Relaxed structures from a DFT study of a 4-layer stack of InSe in AbbA CaaC AccA CaaC stacking; sites lettered from the bottom, anions in capitals

They can include metastable forms, forms that only their symmetry keeps from distorting, and reference structures, such as a clean host or a free molecule. Many lattices were held, and may come from another functional.

A free-standing sheet (8 In and 8 Se atoms), relaxed in r2SCAN+rVV10:
16
Lattice="3.4685 -2.0026 0 3.4685 2.0026 0 0 0 45" pbc="T T F"
Se 0 0 7.091
In 2.312 0 8.372
In 2.312 0 11.16
Se 0 0 12.439
Se 4.625 0 15.56
In 0 0 16.839
In 0 0 19.627
Se 4.625 0 20.907
Se 0 0 24.069
In 4.625 0 25.348
In 4.625 0 28.137
Se 0 0 29.416
Se 4.625 0 32.585
In 0 0 33.864
In 0 0 36.653
Se 4.625 0 37.933

A free-standing sheet (8 In and 8 Se atoms), relaxed in rev-vdW-DF2:
16
Lattice="3.4942 -2.0174 0 3.4942 2.0174 0 0 0 46" pbc="T T F"
Se 0 0 7.627
In 2.329 0 8.926
In 2.329 0 11.73
Se 0 0 13.03
Se 4.659 0 16.038
In 0 0 17.339
In 0 0 20.144
Se 4.659 0 21.445
Se 0 0 24.519
In 4.659 0 25.82
In 4.659 0 28.625
Se 0 0 29.926
Se 4.659 0 33.005
In 0 0 34.306
In 0 0 37.111
Se 4.659 0 38.41

A free-standing sheet (8 In and 8 Se atoms), relaxed in optB86b-vdW:
16
Lattice="3.4831 -2.011 0 3.4831 2.011 0 0 0 46" pbc="T T F"
Se 0 0 7.617
In 2.322 0 8.921
In 2.322 0 11.719
Se 0 0 13.025
Se 4.644 0 16.035
In 0 0 17.342
In 0 0 20.141
Se 4.644 0 21.447
Se 0 0 24.52
In 4.644 0 25.826
In 4.644 0 28.625
Se 0 0 29.931
Se 4.644 0 33.008
In 0 0 34.314
In 0 0 37.112
Se 4.644 0 38.417

A free-standing sheet (8 In and 8 Se atoms), relaxed in LDA:
16
Lattice="3.422 -1.9757 0 3.422 1.9757 0 0 0 45" pbc="T T F"
Se 0 0 7.506
In 2.281 0 8.788
In 2.281 0 11.53
Se 0 0 12.816
Se 4.563 0 15.688
In 0 0 16.975
In 0 0 19.719
Se 4.563 0 21.005
Se 0 0 23.956
In 4.563 0 25.242
In 4.563 0 27.987
Se 0 0 29.273
Se 4.563 0 32.222
In 0 0 33.508
In 0 0 36.251
Se 4.563 0 37.533
